Relaxed surfaces of Ru3Pt (R-3m)

Miller indices refer to the conventional cell with roughly a = 2.7 Å, c = 104.5 Å. A slab's termination, or an adsorbate's site, needn't be the most stable one. Unless it was free, the lattice is the bulk crystal's, which may come from another functional.

A (0001) slab (4 Pt and 12 Ru atoms), relaxed in RPBE:
16
Lattice="2.7496 0 0 -1.3748 2.3812 0 0 0 47.3262" pbc="T T F"
Pt 0 0 7.201
Ru 1.375 0.794 9.517
Ru 0 1.587 11.605
Ru 1.375 0.794 13.755
Ru 0 1.587 15.87
Pt 1.375 0.794 18.173
Ru 0 0 20.482
Ru 1.375 0.794 22.593
Ru 0 0 24.733
Ru 1.375 0.794 26.844
Pt 0 0 29.154
Ru 0 1.587 31.456
Ru 0 0 33.571
Ru 0 1.587 35.721
Ru 0 0 37.809
Pt 1.375 0.794 40.125

A (0001) slab with H added as an adsorbate (1 H, 28 Pt and 84 Ru atoms), relaxed in RPBE with the first 56 atoms held:
113
Lattice="-1.3748 7.1437 0 -6.874 2.3812 0 0 0 47.3262" pbc="T T F"
Pt 0 0 5.951
Pt -4.124 2.381 5.951
Pt -1.375 2.381 5.951
Pt -5.499 4.762 5.951
Pt -2.75 4.762 5.951
Pt -6.874 7.144 5.951
Pt -4.124 7.144 5.951
Ru -1.375 0.794 8.267
Ru -5.499 3.175 8.267
Ru -2.75 3.175 8.267
Ru -6.874 5.556 8.267
Ru -4.124 5.556 8.267
Ru -1.375 5.556 8.267
Ru -5.499 7.937 8.267
Ru -2.75 1.587 10.355
Ru -6.874 3.969 10.355
Ru -4.124 3.969 10.355
Ru -1.375 3.969 10.355
Ru -5.499 6.35 10.355
Ru -2.75 6.35 10.355
Ru -6.874 8.731 10.355
Ru -1.375 0.794 12.505
Ru -5.499 3.175 12.505
Ru -2.75 3.175 12.505
Ru -6.874 5.556 12.505
Ru -4.124 5.556 12.505
Ru -1.375 5.556 12.505
Ru -5.499 7.937 12.505
Ru -2.75 1.587 14.62
Ru -6.874 3.969 14.62
Ru -4.124 3.969 14.62
Ru -1.375 3.969 14.62
Ru -5.499 6.35 14.62
Ru -2.75 6.35 14.62
Ru -6.874 8.731 14.62
Pt -1.375 0.794 16.923
Pt -5.499 3.175 16.923
Pt -2.75 3.175 16.923
Pt -6.874 5.556 16.923
Pt -4.124 5.556 16.923
Pt -1.375 5.556 16.923
Pt -5.499 7.937 16.923
Ru 0 0 19.232
Ru -4.124 2.381 19.232
Ru -1.375 2.381 19.232
Ru -5.499 4.762 19.232
Ru -2.75 4.762 19.232
Ru -6.874 7.144 19.232
Ru -4.124 7.144 19.232
Ru -1.375 0.794 21.343
Ru -5.499 3.175 21.343
Ru -2.75 3.175 21.343
Ru -6.874 5.556 21.343
Ru -4.124 5.556 21.343
Ru -1.375 5.556 21.343
Ru -5.499 7.937 21.343
Ru 0 0 23.485
Ru -4.124 2.381 23.484
Ru -1.375 2.381 23.484
Ru -5.499 4.762 23.484
Ru -2.75 4.762 23.485
Ru -6.874 7.144 23.485
Ru -4.124 7.144 23.484
Ru -1.375 0.794 25.591
Ru -5.499 3.175 25.591
Ru -2.749 3.175 25.591
Ru -6.874 5.556 25.591
Ru -4.124 5.556 25.591
Ru -1.375 5.556 25.591
Ru -5.499 7.937 25.591
Pt 0 0 27.904
Pt -4.124 2.381 27.904
Pt -1.375 2.381 27.904
Pt -5.499 4.762 27.903
Pt -2.75 4.763 27.904
Pt -6.874 7.144 27.904
Pt -4.124 7.144 27.904
Ru -2.75 1.587 30.208
Ru -6.874 3.969 30.21
Ru -4.125 3.969 30.21
Ru -1.374 3.969 30.21
Ru -5.499 6.35 30.21
Ru -2.75 6.35 30.21
Ru -6.874 8.732 30.21
Ru 0 0 32.32
Ru -4.123 2.38 32.32
Ru -1.376 2.381 32.32
Ru -5.499 4.762 32.319
Ru -2.749 4.763 32.32
Ru -6.874 7.144 32.32
Ru -4.124 7.145 32.32
Ru -2.75 1.587 34.474
Ru -6.876 3.97 34.472
Ru -4.125 3.966 34.472
Ru -1.375 3.967 34.471
Ru -5.497 6.351 34.472
Ru -2.751 6.351 34.471
Ru -6.872 8.732 34.471
Ru -0.003 0 36.553
Ru -4.127 2.382 36.555
Ru -1.373 2.383 36.555
Ru -5.499 4.762 36.552
Ru -2.748 4.76 36.553
Ru -6.872 7.146 36.553
Ru -4.124 7.141 36.555
Pt -1.347 0.779 38.924
Pt -5.511 3.182 38.884
Pt -2.751 3.206 38.924
Pt -4.125 5.542 38.884
Pt -6.862 5.563 38.884
Pt -1.375 5.556 38.881
Pt -5.526 7.921 38.924
H -2.75 1.587 39.843

A (0001) slab with H added as an adsorbate (1 H, 28 Pt and 84 Ru atoms), relaxed in RPBE with the first 56 atoms held:
113
Lattice="-1.3748 7.1437 0 -6.874 2.3812 0 0 0 47.3262" pbc="T T F"
Pt 0 0 5.951
Pt -4.124 2.381 5.951
Pt -1.375 2.381 5.951
Pt -5.499 4.762 5.951
Pt -2.75 4.762 5.951
Pt -6.874 7.144 5.951
Pt -4.124 7.144 5.951
Ru -1.375 0.794 8.267
Ru -5.499 3.175 8.267
Ru -2.75 3.175 8.267
Ru -6.874 5.556 8.267
Ru -4.124 5.556 8.267
Ru -1.375 5.556 8.267
Ru -5.499 7.937 8.267
Ru -2.75 1.587 10.355
Ru -6.874 3.969 10.355
Ru -4.124 3.969 10.355
Ru -1.375 3.969 10.355
Ru -5.499 6.35 10.355
Ru -2.75 6.35 10.355
Ru -6.874 8.731 10.355
Ru -1.375 0.794 12.505
Ru -5.499 3.175 12.505
Ru -2.75 3.175 12.505
Ru -6.874 5.556 12.505
Ru -4.124 5.556 12.505
Ru -1.375 5.556 12.505
Ru -5.499 7.937 12.505
Ru -2.75 1.587 14.62
Ru -6.874 3.969 14.62
Ru -4.124 3.969 14.62
Ru -1.375 3.969 14.62
Ru -5.499 6.35 14.62
Ru -2.75 6.35 14.62
Ru -6.874 8.731 14.62
Pt -1.375 0.794 16.923
Pt -5.499 3.175 16.923
Pt -2.75 3.175 16.923
Pt -6.874 5.556 16.923
Pt -4.124 5.556 16.923
Pt -1.375 5.556 16.923
Pt -5.499 7.937 16.923
Ru 0 0 19.232
Ru -4.124 2.381 19.232
Ru -1.375 2.381 19.232
Ru -5.499 4.762 19.232
Ru -2.75 4.762 19.232
Ru -6.874 7.144 19.232
Ru -4.124 7.144 19.232
Ru -1.375 0.794 21.343
Ru -5.499 3.175 21.343
Ru -2.75 3.175 21.343
Ru -6.874 5.556 21.343
Ru -4.124 5.556 21.343
Ru -1.375 5.556 21.343
Ru -5.499 7.937 21.343
Ru 0 0 23.484
Ru -4.124 2.381 23.484
Ru -1.375 2.381 23.484
Ru -5.499 4.762 23.484
Ru -2.75 4.762 23.484
Ru -6.874 7.144 23.484
Ru -4.124 7.144 23.484
Ru -1.375 0.794 25.591
Ru -5.499 3.175 25.591
Ru -2.75 3.175 25.59
Ru -6.874 5.556 25.59
Ru -4.124 5.556 25.59
Ru -1.375 5.556 25.591
Ru -5.499 7.937 25.59
Pt 0 0 27.904
Pt -4.124 2.381 27.903
Pt -1.375 2.381 27.903
Pt -5.499 4.763 27.903
Pt -2.75 4.762 27.903
Pt -6.874 7.144 27.903
Pt -4.125 7.144 27.903
Ru -2.75 1.588 30.209
Ru -6.874 3.969 30.209
Ru -4.124 3.969 30.209
Ru -1.375 3.968 30.209
Ru -5.499 6.35 30.209
Ru -2.75 6.35 30.209
Ru -6.874 8.731 30.209
Ru 0 0 32.319
Ru -4.125 2.381 32.319
Ru -1.374 2.381 32.319
Ru -5.501 4.762 32.32
Ru -2.749 4.764 32.319
Ru -6.874 7.145 32.32
Ru -4.123 7.143 32.32
Ru -2.75 1.588 34.469
Ru -6.875 3.967 34.473
Ru -4.123 3.969 34.469
Ru -1.375 3.968 34.469
Ru -5.499 6.35 34.469
Ru -2.747 6.35 34.473
Ru -6.875 8.733 34.473
Ru 0 0 36.558
Ru -4.125 2.381 36.552
Ru -1.374 2.381 36.552
Ru -5.498 4.764 36.55
Ru -2.75 4.763 36.552
Ru -6.873 7.142 36.55
Ru -4.126 7.144 36.55
Pt -1.399 0.806 38.929
Pt -5.476 3.19 38.929
Pt -2.75 3.175 38.883
Pt -4.137 5.547 38.878
Pt -1.373 5.529 38.929
Pt -6.876 5.572 38.878
Pt -5.485 7.932 38.878
H 0 0 39.847

A (0001) slab with H added as an adsorbate (1 H, 28 Pt and 84 Ru atoms), relaxed in RPBE with the first 56 atoms held:
113
Lattice="-1.3748 7.1437 0 -6.874 2.3812 0 0 0 47.3262" pbc="T T F"
Pt 0 0 5.951
Pt -4.124 2.381 5.951
Pt -1.375 2.381 5.951
Pt -5.499 4.762 5.951
Pt -2.75 4.762 5.951
Pt -6.874 7.144 5.951
Pt -4.124 7.144 5.951
Ru -1.375 0.794 8.267
Ru -5.499 3.175 8.267
Ru -2.75 3.175 8.267
Ru -6.874 5.556 8.267
Ru -4.124 5.556 8.267
Ru -1.375 5.556 8.267
Ru -5.499 7.937 8.267
Ru -2.75 1.587 10.355
Ru -6.874 3.969 10.355
Ru -4.124 3.969 10.355
Ru -1.375 3.969 10.355
Ru -5.499 6.35 10.355
Ru -2.75 6.35 10.355
Ru -6.874 8.731 10.355
Ru -1.375 0.794 12.505
Ru -5.499 3.175 12.505
Ru -2.75 3.175 12.505
Ru -6.874 5.556 12.505
Ru -4.124 5.556 12.505
Ru -1.375 5.556 12.505
Ru -5.499 7.937 12.505
Ru -2.75 1.587 14.62
Ru -6.874 3.969 14.62
Ru -4.124 3.969 14.62
Ru -1.375 3.969 14.62
Ru -5.499 6.35 14.62
Ru -2.75 6.35 14.62
Ru -6.874 8.731 14.62
Pt -1.375 0.794 16.923
Pt -5.499 3.175 16.923
Pt -2.75 3.175 16.923
Pt -6.874 5.556 16.923
Pt -4.124 5.556 16.923
Pt -1.375 5.556 16.923
Pt -5.499 7.937 16.923
Ru 0 0 19.232
Ru -4.124 2.381 19.232
Ru -1.375 2.381 19.232
Ru -5.499 4.762 19.232
Ru -2.75 4.762 19.232
Ru -6.874 7.144 19.232
Ru -4.124 7.144 19.232
Ru -1.375 0.794 21.343
Ru -5.499 3.175 21.343
Ru -2.75 3.175 21.343
Ru -6.874 5.556 21.343
Ru -4.124 5.556 21.343
Ru -1.375 5.556 21.343
Ru -5.499 7.937 21.343
Ru 0.001 0 23.486
Ru -4.125 2.382 23.486
Ru -1.375 2.381 23.486
Ru -5.499 4.762 23.486
Ru -2.75 4.762 23.486
Ru -6.874 7.144 23.486
Ru -4.124 7.144 23.487
Ru -1.376 0.794 25.591
Ru -5.499 3.175 25.592
Ru -2.749 3.175 25.592
Ru -6.875 5.557 25.592
Ru -4.124 5.557 25.591
Ru -1.375 5.555 25.592
Ru -5.499 7.937 25.591
Pt 0 0 27.908
Pt -4.124 2.381 27.908
Pt -1.375 2.381 27.906
Pt -5.5 4.762 27.908
Pt -2.75 4.763 27.906
Pt -6.874 7.143 27.906
Pt -4.124 7.144 27.907
Ru -2.75 1.587 30.215
Ru -6.876 3.969 30.214
Ru -4.123 3.97 30.214
Ru -1.375 3.969 30.217
Ru -5.499 6.35 30.215
Ru -2.75 6.35 30.215
Ru -6.874 8.729 30.214
Ru -6.872 2.382 32.326
Ru -4.126 2.383 32.326
Ru -1.374 2.381 32.321
Ru -5.499 4.76 32.326
Ru -2.75 4.762 32.321
Ru -6.874 7.145 32.321
Ru -4.124 7.144 32.322
Ru -2.749 1.587 34.467
Ru -6.871 3.968 34.482
Ru -4.127 3.967 34.482
Ru -1.375 3.969 34.474
Ru -2.75 6.35 34.467
Ru -5.499 6.351 34.467
Ru -6.875 8.734 34.482
Ru -4.121 2.374 36.571
Ru -1.381 2.381 36.561
Ru -5.494 4.769 36.571
Ru -2.746 4.768 36.561
Ru -6.871 7.138 36.561
Ru -4.124 7.144 36.562
Ru -1.383 7.145 36.571
Pt -1.379 0.792 38.883
Pt -2.745 3.175 38.883
Pt -6.877 5.56 38.883
Pt -4.124 5.561 38.883
Pt -1.377 5.552 38.883
Pt -5.496 7.935 38.883
Pt -5.499 3.175 38.967
H -5.499 3.175 40.54
